Relaxed crystal structures

Fe2TaGa (Fm-3m), relaxed in r2SCAN+rVV10:
{"group": "Fm-3m", "cell": {"a": 5.846}, "sites": [["Ta", "4a", 0, 0, 0], ["Ga", "4b", 0.5, 0.5, 0.5], ["Fe", "8c", 0.25, 0.25, 0.25]]}

Ru2TaGa (Fm-3m), relaxed in r2SCAN+rVV10:
{"group": "Fm-3m", "cell": {"a": 6.134}, "sites": [["Ta", "4a", 0, 0, 0], ["Ga", "4b", 0.5, 0.5, 0.5], ["Ru", "8c", 0.25, 0.25, 0.25]]}

Fe2VGa (Fm-3m), relaxed in r2SCAN+rVV10:
{"group": "Fm-3m", "cell": {"a": 5.772}, "sites": [["V", "4a", 0, 0, 0], ["Ga", "4b", 0.5, 0.5, 0.5], ["Fe", "8c", 0.25, 0.25, 0.25]]}

Ru2GaP (P21), relaxed in r2SCAN+rVV10:
{"group": "P2_1", "cell": {"a": 4.821, "b": 4.772, "c": 4.73, "beta": 85.65}, "sites": [["Ru", "2a", 0.1205, 0.128, 0.8888], ["Ru", "2a", 0.6205, 0.3828, 0.6476], ["Ga", "2a", 0.8371, 0.8569, 0.5815], ["P", "2a", 0.3227, 0.686, 0.9073]]}

Fe2NbGa (Fm-3m), relaxed in r2SCAN+rVV10:
{"group": "Fm-3m", "cell": {"a": 5.981}, "sites": [["Nb", "4a", 0, 0, 0], ["Ga", "4b", 0.5, 0.5, 0.5], ["Fe", "8c", 0.25, 0.25, 0.25]]}

GaAlN2 (Pmc21), relaxed in r2SCAN+rVV10:
{"group": "Pmc2_1", "cell": {"a": 3.14, "b": 5.429, "c": 5.085}, "sites": [["Al", "2a", 0, 0.3341, 0], ["Ga", "2b", 0.5, 0.8318, 0.0006], ["N", "2a", 0, 0.3403, 0.3718], ["N", "2b", 0.5, 0.8267, 0.3855]]}
